Relaxed point defects in Cd2Ge2AsP3 (C2)

Each is one defect in a periodic cell, named by the atoms that it adds and removes. Nearby atoms may have rearranged, and its site needn't be the most stable one. Unless it was free, the lattice is the bulk crystal's, which may come from another functional.

P in place of one Cd atom (As6Cd11Ge12P19, charge +2, atomic moments summing to 0.5 μB), loosely relaxed in r2SCAN:
48
Lattice="3.4772 -8.6948 5.157 3.4772 8.6948 5.157 -5.4028 0 10.3418" pbc="T T T"
P 0.986 -1.487 3.658
P 1.19 4.297 3.685
P -0.655 -0.07 4.474
As 3.419 -4.608 5.225
Cd 1.515 -2.878 5.822
Cd 1.484 2.868 5.797
P -0.476 1.373 6.559
Ge 4.049 -0.054 7.114
Ge 3.932 5.647 7.055
Ge 4.047 -5.929 7.191
P 2.153 -1.294 7.697
P 2.078 4.426 7.736
P 2.182 -7.328 7.906
Ge 0.26 -0.084 8.317
Ge 0.271 5.766 8.28
Ge 0.232 -5.979 8.46
P -1.496 -1.505 8.867
P 4.635 1.381 8.878
P -1.51 4.352 8.899
Cd 2.713 -2.908 9.588
Cd -3.444 -0.021 9.665
Cd 2.704 2.872 9.674
As 0.768 -4.542 10.329
As 0.734 1.24 10.308
As 0.965 7.179 10.253
Cd -1.204 -2.921 11.001
Cd 4.989 -0.066 10.977
Cd -1.166 2.911 10.997
P 3.025 -1.512 11.738
P -3.073 1.38 11.798
P 3.182 4.201 11.819
Ge 1.281 -5.798 12.328
Ge 1.225 -0.112 12.28
Ge 1.463 5.719 12.317
P -0.512 4.568 12.825
P -0.668 -1.364 12.943
P -0.561 -7.064 12.965
Ge -2.431 5.736 13.495
Ge -2.482 -5.884 13.559
Ge -2.508 -0.045 13.555
P 1.879 1.347 14.013
Cd 0.018 2.951 14.765
Cd -0.022 -2.915 14.885
As -1.925 1.281 15.497
As -1.926 7.025 15.476
Cd 2.367 0.082 16.183
P 0.449 -1.477 16.948
P 0.361 4.271 16.986

As in place of one Cd atom (As7Cd11Ge12P18, charge +3), relaxed in r2SCAN:
48
Lattice="3.4772 -8.6948 5.157 3.4772 8.6948 5.157 -5.4028 0 10.3418" pbc="T T T"
P 1.198 4.311 3.696
P 1.051 -1.436 3.768
As -0.797 -0.031 4.504
As 3.44 -4.61 5.209
Cd 1.584 2.912 5.782
Cd 1.535 -2.925 5.873
P -0.364 1.329 6.509
Ge 4.063 -0.079 7.126
Ge 3.908 5.719 7.103
Ge 4.082 -5.892 7.181
P 2.184 -1.33 7.716
P 2.158 -7.215 7.829
P 2.086 4.452 7.758
Ge 0.289 -0.156 8.321
Ge 0.229 5.725 8.265
Ge 0.196 -5.932 8.421
P -1.498 4.237 8.828
P -1.509 -1.515 8.853
P 4.654 1.37 8.872
Cd 2.729 -2.912 9.63
Cd 2.708 2.84 9.644
Cd -3.425 -0.002 9.666
As 0.746 -4.524 10.296
As 0.73 1.23 10.281
As 0.8 7.085 10.312
Cd -1.21 -2.892 11.011
Cd 4.988 -0.06 10.978
Cd -1.166 2.896 10.997
P 3.03 -1.501 11.757
P -3.067 1.377 11.811
P 3.144 4.202 11.778
Ge 1.259 -5.865 12.221
Ge 1.225 -0.097 12.274
Ge 1.428 5.688 12.33
P -0.535 4.545 12.836
P -0.571 -7.101 12.933
P -0.65 -1.349 12.949
Ge -2.426 5.743 13.518
Ge -2.473 -5.882 13.553
Ge -2.456 0.004 13.586
P 1.872 1.376 13.998
Cd 0.017 -2.966 14.836
Cd 0.042 3.004 14.812
As -1.858 1.293 15.533
As -1.909 7.059 15.488
Cd 2.263 0.082 16.162
P 0.426 -1.525 16.939
P 0.344 4.346 17.042

Cd in place of one P atom (As6Cd13Ge12P17, charge +1), loosely relaxed in r2SCAN:
48
Lattice="3.4772 -8.6948 5.157 3.4772 8.6948 5.157 -5.4028 0 10.3418" pbc="T T T"
P 1.167 -1.485 3.641
Cd -0.726 0.059 4.438
As 3.271 -4.349 5.079
As 3.432 1.16 5.113
As 3.46 7.047 5.214
Cd 1.329 -2.769 5.842
Cd 1.523 2.89 5.764
P -0.383 1.368 6.638
Ge 3.885 -5.649 6.981
Ge 4 -0.078 7.113
Ge 4.022 5.69 7.153
P 2.133 -7.024 7.714
P 2.121 4.457 7.72
P 2.132 -1.323 7.774
Ge 0.246 -0.096 8.348
Ge 0.222 -5.878 8.369
Ge 0.29 5.753 8.367
P 4.588 -4.364 8.822
P 4.621 1.381 8.842
P -1.496 4.305 8.819
P -1.453 -1.62 8.877
Cd -3.505 -0.267 9.3
Cd 2.679 2.861 9.645
Cd 2.704 -2.874 9.715
As 0.787 -4.573 10.335
As 0.82 7.061 10.349
As 0.74 1.141 10.383
Cd -0.846 3.088 10.89
Cd 5.026 0.066 10.998
Cd -1.136 -2.956 11.072
P 3.156 -1.484 11.809
Cd -3.117 1.366 11.788
P 3.043 4.246 11.783
Ge 1.341 -5.883 12.289
Ge 1.29 5.673 12.292
Ge 1.346 -0.139 12.373
P -0.574 -7.037 12.983
P -0.398 -1.513 13.017
P -0.619 4.473 12.975
Ge -2.271 -0.291 13.506
Ge -2.515 -5.826 13.55
Ge -2.506 5.751 13.559
P 1.93 1.389 14.054
Cd -0.041 2.825 14.853
Cd 0.068 -3.018 14.978
Cd 2.339 0.019 16.19
P 0.373 4.264 16.933
P 0.415 -1.483 16.992

Cd in place of one P atom (As6Cd13Ge12P17, charge -1), loosely relaxed in r2SCAN:
48
Lattice="3.4772 -8.6948 5.157 3.4772 8.6948 5.157 -5.4028 0 10.3418" pbc="T T T"
P 1.151 -1.527 3.746
Cd -0.752 0.02 4.485
As 3.369 -4.475 5.174
As 3.461 1.168 5.192
Cd 1.525 2.872 5.77
Cd 1.408 -2.906 5.854
P -0.4 1.376 6.647
Ge 3.921 -5.773 7.172
Ge 4.021 -0.067 7.17
Ge 4.032 5.759 7.158
P 2.124 -1.326 7.726
P 2.137 4.49 7.685
P 2.064 -7.025 7.812
Ge 0.238 -0.127 8.342
Ge 0.274 5.732 8.331
Ge 0.15 -5.892 8.385
P -1.502 -1.632 8.831
P -1.489 4.297 8.797
P 4.555 -4.298 8.908
P 4.696 1.373 8.895
Cd -3.293 0.057 9.363
Cd 2.781 2.907 9.584
Cd 2.684 -2.785 9.721
As 0.764 -4.511 10.296
As 0.927 1.128 10.308
As 0.777 7.021 10.329
Cd -0.985 2.807 10.751
Cd -1.17 -2.899 11.078
Cd 5.118 0.037 11.054
Cd -3.086 1.349 11.714
P 3.15 -1.438 11.829
P 3.019 4.214 11.774
Ge 1.313 -5.846 12.235
Ge 1.25 5.633 12.267
Ge 1.3 -0.122 12.359
P -0.618 -7.034 12.763
P -0.68 4.394 12.84
P -0.473 -1.456 13.046
Ge -2.462 -5.839 13.551
Ge -2.371 -0.192 13.58
Ge -2.475 5.737 13.591
P 1.837 1.405 14.045
Cd -0.093 2.91 14.846
Cd 0.069 -3.025 14.962
As -1.775 7.124 15.514
Cd 2.268 -0.042 16.108
P 0.391 -1.513 17.02
P 0.359 4.293 16.97

Cd in place of one P atom (As6Cd13Ge12P17, charge -3), loosely relaxed in r2SCAN:
48
Lattice="3.4772 -8.6948 5.157 3.4772 8.6948 5.157 -5.4028 0 10.3418" pbc="T T T"
P 1.191 -1.578 3.632
P 1.262 4.378 3.69
Cd -0.877 -0.03 4.001
As 3.328 1.086 5.159
Cd 1.558 -2.954 5.815
Cd 1.477 2.84 5.767
P -0.514 1.314 6.432
Ge 4.239 -5.723 7.076
Ge 4.057 5.642 7.09
Cd 2.043 -6.877 7.17
Ge 4.028 0.199 7.393
P 2.112 -1.279 7.647
P 2.116 4.448 7.701
Ge 0.22 -0.091 8.237
Ge 0.031 -5.877 8.285
Ge 0.19 5.648 8.377
P -1.581 -1.451 8.876
P -1.549 4.21 8.872
Cd 2.615 -2.978 9.446
Cd -3.42 0.145 9.652
P 4.961 1.522 9.718
Cd 2.898 3.004 9.67
As 0.932 1.248 10.158
As 0.666 -4.571 10.261
As 0.681 7.119 10.26
Cd -1.266 -2.967 10.998
Cd -0.932 2.883 10.976
Cd 5.044 -0.635 11.412
P -2.911 1.495 11.718
P 2.849 -1.749 11.756
P 2.948 4.425 11.824
Ge 1.276 -5.875 12.223
Ge 1.262 -0.051 12.196
Ge 1.222 5.858 12.26
P -0.621 -1.271 12.792
P -0.621 -7.06 12.884
P -0.568 4.515 12.908
Ge -2.51 -0.039 13.435
Ge -2.411 5.804 13.472
Ge -2.382 -5.805 13.797
P 1.7 1.43 13.957
Cd 0.225 -2.653 14.746
Cd -0.272 2.842 14.855
As -1.643 -4.276 15.501
As -1.764 7.014 15.465
Cd 2.186 0.084 16.095
P 0.329 -1.398 17.012
P 0.362 4.126 17.038

Cd in place of one P atom (As6Cd13Ge12P17, charge +2, atomic moments summing to 0.6 μB), relaxed in r2SCAN:
48
Lattice="3.4772 -8.6948 5.157 3.4772 8.6948 5.157 -5.4028 0 10.3418" pbc="T T T"
P 1.167 -1.525 3.659
Cd -0.729 0.036 4.471
As 3.333 -4.38 5.069
As 3.44 1.179 5.135
As 3.454 7.05 5.21
Cd 1.52 2.885 5.798
Cd 1.371 -2.802 5.877
P -0.386 1.37 6.647
Ge 3.839 -5.618 7.044
Ge 4.008 -0.08 7.129
Ge 4.027 5.675 7.13
P 2.142 -7.048 7.737
P 2.123 4.467 7.722
P 2.139 -1.32 7.778
Ge 0.213 -5.885 8.368
Ge 0.243 -0.096 8.351
Ge 0.292 5.764 8.355
P 4.605 -4.368 8.848
P -1.514 4.328 8.798
P -1.452 -1.628 8.864
P 4.613 1.385 8.851
Cd -3.503 -0.279 9.301
Cd 2.669 2.866 9.638
Cd 2.698 -2.873 9.719
As 0.792 -4.579 10.32
As 0.811 7.056 10.346
As 0.721 1.163 10.372
Cd -0.864 3.113 10.873
Cd -1.14 -2.966 11.043
Cd 5.022 0.067 10.998
P 3.149 -1.474 11.8
Cd -3.113 1.372 11.773
P 3.058 4.231 11.776
Ge 1.328 -5.881 12.285
Ge 1.3 5.666 12.28
Ge 1.346 -0.114 12.354
P -0.57 -7.045 12.991
P -0.433 -1.473 12.954
P -0.615 4.469 12.968
Ge -2.521 -5.846 13.538
Ge -2.493 5.755 13.546
Ge -2.301 -0.305 13.588
P 1.932 1.379 14.055
Cd -0.026 2.827 14.842
Cd 0.073 -2.961 14.938
Cd 2.344 0.02 16.196
P 0.384 4.254 16.925
P 0.414 -1.477 16.981

Cd in place of one P atom (As6Cd13Ge12P17, charge -2, atomic moments summing to 0.5 μB), loosely relaxed in r2SCAN:
48
Lattice="3.4772 -8.6948 5.157 3.4772 8.6948 5.157 -5.4028 0 10.3418" pbc="T T T"
P 1.157 -1.546 3.771
Cd -0.753 0.024 4.471
As 3.371 -4.48 5.162
As 3.466 1.148 5.176
Cd 1.533 2.865 5.753
Cd 1.409 -2.918 5.882
P -0.392 1.382 6.641
Ge 3.899 -5.796 7.16
Ge 4.037 -0.071 7.169
Ge 4.034 5.767 7.157
P 2.133 -1.312 7.733
P 2.149 4.481 7.678
P 2.034 -7.031 7.798
Ge 0.277 5.728 8.313
Ge 0.129 -5.899 8.4
Ge 0.267 -0.088 8.367
P -1.476 -1.575 8.827
P -1.47 4.282 8.802
P 4.508 -4.322 8.895
P 4.714 1.38 8.885
Cd -3.287 0.082 9.423
Cd 2.796 2.914 9.596
Cd 2.667 -2.791 9.719
As 0.742 -4.508 10.306
As 0.918 1.192 10.323
As 0.787 7.014 10.317
Cd -1.065 2.806 10.808
Cd 5.156 0.03 11.032
Cd -1.184 -2.865 11.057
Cd -3.108 1.359 11.735
P 3.163 -1.427 11.81
P 3.016 4.214 11.795
Ge 1.314 -5.845 12.236
Ge 1.306 -0.111 12.338
Ge 1.257 5.66 12.294
P -0.609 -7.047 12.762
P -0.668 4.404 12.822
P -0.462 -1.454 13.042
Ge -2.449 -5.832 13.529
Ge -2.381 -0.2 13.552
Ge -2.493 5.685 13.615
P 1.826 1.383 14.056
Cd -0.108 2.909 14.815
Cd 0.084 -3.032 14.962
As -1.756 7.106 15.494
Cd 2.27 -0.073 16.118
P 0.359 4.298 16.948
P 0.391 -1.54 17.041

Cd in place of one As atom (As5Cd13Ge12P18, charge +3), relaxed in r2SCAN:
48
Lattice="3.4772 -8.6948 5.157 3.4772 8.6948 5.157 -5.4028 0 10.3418" pbc="T T T"
P 1.189 -1.565 3.649
P 1.239 4.302 3.823
Cd -0.734 -0.02 4.466
Cd 3.467 -4.603 5.151
As 3.472 1.228 5.155
Cd 1.331 -2.682 5.89
Cd 1.537 2.842 5.947
P -0.413 1.349 6.628
Ge 3.994 -0.087 7.108
Ge 3.952 5.698 7.078
Ge 4.093 -5.922 7.391
P 2.127 -7.107 7.718
P 2.144 -1.314 7.802
P 2.105 4.476 7.788
Ge 0.253 -5.881 8.38
Ge 0.228 -0.083 8.372
Ge 0.219 5.73 8.39
P -1.538 -1.525 8.847
P 4.657 1.362 8.823
P -1.574 4.252 8.876
Cd 2.732 2.852 9.647
Cd 2.746 -2.923 9.702
Cd -3.444 -0.017 9.666
As 0.778 -4.546 10.322
As 0.773 1.244 10.324
As 0.782 7.064 10.328
Cd -1.191 -2.928 10.949
Cd 5.002 -0.016 10.979
Cd -1.183 2.856 10.995
P 3.094 -1.519 11.801
P -3.11 1.365 11.823
P 3.133 4.246 11.766
Ge 1.301 -5.877 12.264
Ge 1.326 -0.079 12.276
Ge 1.341 5.723 12.26
P -0.593 -1.309 12.842
P -0.569 -7.102 12.93
P -0.555 4.479 12.855
Ge -2.542 -5.925 13.248
Ge -2.444 -0.088 13.542
Ge -2.401 5.709 13.558
P 1.964 1.352 14.02
Cd 0.006 2.838 14.691
Cd 0.223 -2.683 14.753
As -1.924 7.065 15.493
Cd 2.299 -0.014 16.18
P 0.315 4.293 16.813
P 0.369 -1.554 16.988

Cd in place of one As atom (As5Cd13Ge12P18, charge -1), relaxed in r2SCAN:
48
Lattice="3.4772 -8.6948 5.157 3.4772 8.6948 5.157 -5.4028 0 10.3418" pbc="T T T"
P 1.102 -1.481 3.59
P 1.242 4.22 3.797
Cd -0.794 0.004 4.517
Cd 1.484 -2.678 5.766
Cd 1.591 2.83 5.904
P -0.29 -4.4 6.603
P -0.396 1.384 6.659
Ge 3.983 -0.144 7.149
Ge 3.989 5.675 7.075
Ge 4.068 -5.862 7.163
P 2.155 -7.124 7.76
P 2.087 -1.35 7.796
P 2.112 4.472 7.774
Ge 0.286 -5.892 8.342
Ge 0.228 -0.08 8.385
Ge 0.207 5.699 8.368
P 4.624 1.346 8.799
P -1.553 -1.524 8.857
Cd 2.759 2.875 9.649
Cd 2.769 -2.969 9.669
Cd -3.47 0.027 9.669
As 0.775 -4.577 10.324
As 0.775 1.276 10.318
As 0.776 7.012 10.323
Cd -1.214 -2.967 10.979
Cd 5.023 0.023 10.977
Cd -1.21 2.872 10.991
P 3.103 -1.523 11.787
P -3.077 1.346 11.85
Ge 1.266 -5.892 12.304
Ge 1.326 -0.072 12.255
Ge 1.34 5.696 12.277
P -0.525 -1.346 12.848
P -0.608 -7.116 12.891
P -0.562 4.47 12.871
Ge -2.525 -5.854 13.485
Ge -2.428 -0.148 13.497
Ge -2.437 5.68 13.564
P 1.837 -4.395 14.042
P 1.952 1.386 13.986
Cd -0.036 2.828 14.739
Cd 0.072 -2.668 14.879
Cd -1.913 -4.425 15.491
As -1.926 1.139 15.494
As -1.924 7.036 15.493
Cd 2.356 0.01 16.128
P 0.311 4.219 16.843
P 0.46 -1.471 17.054

Cd in place of one As atom (As5Cd13Ge12P18, charge -3), loosely relaxed in r2SCAN:
48
Lattice="3.4772 -8.6948 5.157 3.4772 8.6948 5.157 -5.4028 0 10.3418" pbc="T T T"
P 1.044 -1.342 3.436
P 1.061 4.213 3.843
Cd -0.939 -0.185 4.768
As 3.454 1.155 5.15
As 3.416 6.992 5.127
Cd 2.964 -4.685 5.394
Cd 1.722 -2.323 5.611
Cd 1.585 2.858 5.917
P 0.413 -4.489 6.38
P -0.39 1.411 6.706
Ge 3.984 -0.153 7.148
Ge 3.975 5.65 7.065
Ge 3.995 -5.984 7.271
P 2.056 -1.274 7.845
P 2.098 4.464 7.821
P 2.22 -7.358 7.944
Ge 0.438 -5.929 8.23
Ge 0.169 5.709 8.396
Ge 0.192 -0.014 8.469
P -1.567 -1.485 8.827
P 4.676 1.316 8.763
Cd 2.599 -2.973 9.703
Cd -3.506 -0.002 9.681
Cd 2.84 2.843 9.686
As 0.658 -4.625 10.301
As 0.775 1.341 10.398
As 0.67 6.838 10.478
Cd -1.248 -2.862 10.967
Cd 5.032 0.027 11
Cd -1.22 3.025 10.992
P 3.082 -1.51 11.787
P -3.062 1.429 11.805
Ge 1.249 -5.883 12.306
Ge 1.306 -0.071 12.305
Ge 1.511 5.385 12.375
P -0.612 -7.15 12.87
P -0.538 -1.365 12.943
P -0.687 4.554 12.933
Ge -2.422 -0.081 13.435
Ge -2.479 -5.853 13.49
Ge -2.599 5.633 13.545
P 1.977 1.456 13.944
P 1.746 -4.336 14.006
Cd -0.079 2.867 14.703
Cd -0.429 -2.977 14.969
Cd 2.296 -0.012 16.084
P 0.332 4.222 16.848
P 0.364 -1.548 16.967

Cd in place of one As atom (As5Cd13Ge12P18, charge -2, atomic moments summing to 0.4 μB), loosely relaxed in r2SCAN:
48
Lattice="3.4772 -8.6948 5.157 3.4772 8.6948 5.157 -5.4028 0 10.3418" pbc="T T T"
P 1.119 -1.487 3.61
P 1.199 4.227 3.805
Cd -0.802 -0.029 4.539
Cd 1.523 -2.753 5.774
Cd 1.608 2.842 5.901
P -0.308 -4.38 6.627
P -0.382 1.395 6.647
Ge 4.034 5.68 7.076
Ge 4.02 -5.858 7.167
Ge 3.983 -0.145 7.154
P 2.137 -7.15 7.791
P 2.067 -1.333 7.775
P 2.166 4.478 7.765
Ge 0.277 -5.89 8.341
Ge 0.233 5.675 8.335
Ge 0.23 -0.052 8.391
P 4.648 1.361 8.782
P -1.546 -1.51 8.862
Cd 2.741 -2.943 9.657
Cd -3.467 0.034 9.677
Cd 2.804 2.9 9.664
As 0.775 -4.579 10.323
As 0.776 1.323 10.321
As 0.772 6.972 10.321
Cd -1.189 -2.942 10.988
Cd 5.02 0.034 10.969
Cd -1.251 2.895 10.985
P 3.098 -1.511 11.781
P -3.1 1.358 11.866
Ge 1.279 -5.892 12.303
Ge 1.32 -0.052 12.25
Ge 1.314 5.675 12.307
P -0.585 -7.147 12.858
P -0.509 -1.337 12.872
P -0.616 4.479 12.882
Ge -2.471 -5.854 13.481
Ge -2.427 -0.149 13.492
Ge -2.483 5.687 13.563
P 1.865 -4.383 14.018
P 1.938 1.399 13.992
Cd -0.054 2.84 14.742
Cd 0.034 -2.753 14.872
Cd -1.92 -4.454 15.494
As -1.926 1.133 15.494
As -1.926 7.039 15.494
Cd 2.358 -0.019 16.103
P 0.355 4.223 16.837
P 0.439 -1.479 17.031

Cd in place of one Ge atom (As6Cd13Ge11P18, charge -2), loosely relaxed in r2SCAN:
48
Lattice="3.4772 -8.6948 5.157 3.4772 8.6948 5.157 -5.4028 0 10.3418" pbc="T T T"
P 1.148 -1.464 3.663
P 1.217 4.409 3.811
Cd -0.81 0.019 4.479
As 3.399 1.191 5.132
Cd 1.528 -2.912 5.757
Cd 1.546 2.962 5.854
P -0.366 1.394 6.631
Ge 4.01 -0.082 7.095
Ge 4.012 5.762 7.113
Cd 4.02 -5.911 7.175
P 2.132 -1.338 7.712
P 1.942 -7.183 7.763
P 2.164 4.504 7.796
Ge 0.277 -0.082 8.345
Ge 0.156 -5.959 8.399
Ge 0.242 5.699 8.384
P -1.502 -1.516 8.848
P 4.684 1.381 8.802
P -1.503 4.234 8.891
Cd 2.725 -2.888 9.656
Cd -3.355 0.042 9.678
Cd 2.824 2.906 9.681
As 0.775 -4.579 10.314
As 0.885 1.214 10.316
As 0.763 7.029 10.35
Cd -1.16 -2.923 10.991
Cd 4.952 -0.015 10.986
Cd -1.075 2.841 11.03
P 3.054 -1.555 11.819
P -2.916 1.304 11.797
P 3.085 4.272 11.844
Ge 1.317 -5.881 12.291
Ge 1.301 -0.107 12.313
Ge 1.306 5.704 12.306
P -0.573 -7.1 12.902
P -0.517 -1.404 12.936
P -0.611 4.535 12.906
Ge -2.458 -5.81 13.465
Ge -2.395 -0.142 13.468
Ge -2.465 5.794 13.617
P 1.799 1.386 14.05
Cd -0.138 2.894 14.786
Cd 0.017 -2.979 14.855
As -1.977 -4.536 15.394
As -1.869 7.146 15.524
Cd 2.285 -0.002 16.159
P 0.34 4.293 16.872
P 0.385 -1.523 16.969

Cd in place of one Ge atom (As6Cd13Ge11P18, charge -1, atomic moments summing to 0.6 μB), relaxed in r2SCAN:
48
Lattice="3.4772 -8.6948 5.157 3.4772 8.6948 5.157 -5.4028 0 10.3418" pbc="T T T"
P 1.156 -1.465 3.647
P 1.211 4.408 3.812
Cd -0.791 0.022 4.477
As 3.392 -4.525 5.055
As 3.407 1.203 5.127
Cd 1.5 -2.881 5.777
Cd 1.539 2.959 5.863
P -0.365 1.386 6.632
Ge 4.007 -0.077 7.092
Ge 4.009 5.75 7.106
Cd 4.067 -5.9 7.169
P 1.965 -7.181 7.736
P 2.137 -1.336 7.722
P 2.149 4.505 7.799
Ge 0.175 -5.945 8.387
Ge 0.265 -0.092 8.351
Ge 0.235 5.712 8.395
P 4.661 1.378 8.81
P -1.503 -1.535 8.855
P -1.522 4.238 8.894
Cd 2.718 -2.892 9.67
Cd -3.362 0.016 9.653
Cd 2.802 2.907 9.679
As 0.776 -4.583 10.317
As 0.867 1.205 10.322
As 0.767 7.044 10.354
Cd -1.16 -2.929 10.999
Cd 4.96 -0.024 10.973
Cd -1.075 2.856 11.021
P 3.062 -1.549 11.819
P -2.91 1.271 11.769
P 3.08 4.274 11.83
Ge 1.317 -5.886 12.292
Ge 1.314 -0.097 12.323
Ge 1.301 5.704 12.302
P -0.577 -7.099 12.913
P -0.501 -1.407 12.936
P -0.617 4.528 12.907
Ge -2.472 -5.825 13.469
Ge -2.378 -0.141 13.475
Ge -2.47 5.794 13.61
P 1.824 1.391 14.054
Cd -0.117 2.897 14.786
Cd 0.011 -2.968 14.868
As -1.873 7.138 15.519
Cd 2.288 0.003 16.165
P 0.344 4.289 16.883
P 0.385 -1.52 16.969

Ge in place of one Cd atom (As6Cd11Ge13P18, charge +2), relaxed in r2SCAN:
48
Lattice="3.4772 -8.6948 5.157 3.4772 8.6948 5.157 -5.4028 0 10.3418" pbc="T T T"
P 1.191 4.294 3.694
P 1.047 -1.42 3.772
Ge -0.799 -0.036 4.506
As 3.448 -4.602 5.206
Cd 1.57 2.898 5.798
Cd 1.534 -2.917 5.856
P -0.374 1.309 6.497
Ge 4.051 -0.08 7.119
Ge 3.931 5.738 7.128
Ge 4.047 -5.908 7.178
P 2.174 -1.329 7.723
P 2.151 -7.225 7.849
P 2.097 4.462 7.751
Ge 0.276 -0.138 8.315
Ge 0.239 5.732 8.289
Ge 0.21 -5.929 8.405
P -1.514 -1.516 8.847
P -1.5 4.247 8.824
P 4.654 1.372 8.862
Cd 2.73 -2.915 9.635
Cd 2.711 2.852 9.645
Cd -3.434 -0.003 9.667
As 0.75 -4.536 10.301
As 0.734 1.23 10.285
As 0.823 7.104 10.294
Cd -1.201 -2.89 11.007
Cd 4.992 -0.038 10.986
Cd -1.172 2.898 10.995
P 3.04 -1.502 11.763
P -3.077 1.376 11.817
P 3.133 4.22 11.783
Ge 1.29 -5.882 12.223
Ge 1.241 -0.088 12.28
Ge 1.399 5.707 12.299
P -0.565 -7.102 12.923
P -0.637 -1.339 12.945
P -0.539 4.529 12.852
Ge -2.432 5.732 13.518
Ge -2.465 -5.878 13.551
Ge -2.467 -0.02 13.582
P 1.882 1.38 14.01
Cd 0.018 -2.963 14.83
Cd 0.04 2.995 14.824
As -1.868 1.286 15.523
As -1.918 7.054 15.493
Cd 2.283 0.051 16.162
P 0.417 -1.527 16.942
P 0.353 4.341 17.035

P in place of one Ge atom (As12Cd24Ge23P37, charge +1), relaxed in r2SCAN:
96
Lattice="0.7758 8.6948 10.3279 -0.7758 8.6948 -10.3279 -12.3572 5.7965 0.0278" pbc="T T T"
P -2.019 10.338 -7.762
P -8.33 13.206 -7.749
Ge -3.985 11.562 -7.134
Ge -10.218 14.43 -7.081
P -5.745 10.09 -6.636
P -11.975 12.967 -6.607
Cd -1.515 8.679 -5.823
Cd -7.69 11.599 -5.84
As -3.478 7.042 -5.154
As -9.635 9.94 -5.163
As -3.481 12.833 -5.136
As -9.651 15.74 -5.126
Cd -5.433 8.69 -4.486
Cd -11.585 11.573 -4.467
Cd -5.432 14.496 -4.475
Cd -11.626 17.352 -4.472
P -7.35 7.167 -3.694
P -1.18 10.064 -3.682
P -7.338 12.973 -3.685
P -1.141 4.286 -3.646
Ge -2.933 5.725 -3.178
Ge -9.112 8.624 -3.194
Ge -2.949 11.507 -3.17
Ge -9.117 14.404 -3.161
P -4.825 4.492 -2.574
P -10.995 7.382 -2.567
P -4.832 10.266 -2.565
P -11.013 13.166 -2.551
P -4.825 16.071 -2.558
P -11.021 18.96 -2.584
Ge -0.531 2.786 -1.951
Ge -6.722 5.719 -1.964
Ge -0.536 8.614 -1.954
Ge -6.709 11.522 -1.955
Ge -0.539 14.405 -1.974
Ge -6.713 17.315 -1.955
P -8.496 10.083 -1.466
P -2.317 12.977 -1.455
P -2.303 7.165 -1.439
P -8.492 15.877 -1.449
Cd -4.246 2.888 -0.674
Cd -10.431 5.793 -0.66
Cd -4.241 8.671 -0.65
Cd -10.413 17.383 -0.661
Cd -10.392 11.592 -0.634
Cd -4.223 14.495 -0.639
As -6.214 7.04 0.011
As -6.172 12.832 0.017
As -12.354 15.735 0.031
As -6.182 18.629 0.014
As -12.341 21.507 0.03
As -12.334 9.886 0.107
Cd -1.947 5.799 0.706
Cd -8.143 8.709 0.669
Cd -1.943 11.589 0.685
Cd -8.107 14.494 0.689
Cd -1.907 17.384 0.667
Cd -8.131 20.285 0.677
P -3.871 4.291 1.461
P -10.13 7.25 1.515
P -3.854 10.069 1.479
P -10.036 12.986 1.487
P -3.825 15.898 1.492
P -10.037 18.769 1.48
Ge -5.652 5.738 1.982
P -11.813 8.609 2.007
Ge -5.633 11.509 1.976
Ge -11.814 14.426 2
Ge -5.626 17.319 1.978
Ge -11.817 20.191 1.999
P -1.333 7.388 2.6
P -7.52 10.258 2.595
P -1.344 13.167 2.609
P -7.51 16.078 2.601
Ge -3.228 8.625 3.213
Ge -9.413 11.491 3.169
Ge -3.234 14.413 3.21
Ge -9.403 17.314 3.202
P -11.23 10.004 3.638
P -5.006 7.184 3.71
P -5.021 12.976 3.701
P -11.181 15.884 3.721
Cd -0.775 5.778 4.498
Cd -6.917 8.691 4.523
Cd -0.738 11.584 4.528
Cd -6.957 14.461 4.502
As -2.696 9.94 5.184
As -8.917 12.791 5.164
Cd -4.648 11.595 5.844
Cd -10.826 14.484 5.848
P -0.375 7.174 6.634
P -6.561 10.085 6.654
Ge -2.166 8.604 7.137
Ge -8.355 11.506 7.147
P -1.545 10.069 8.87
P -7.729 12.981 8.87
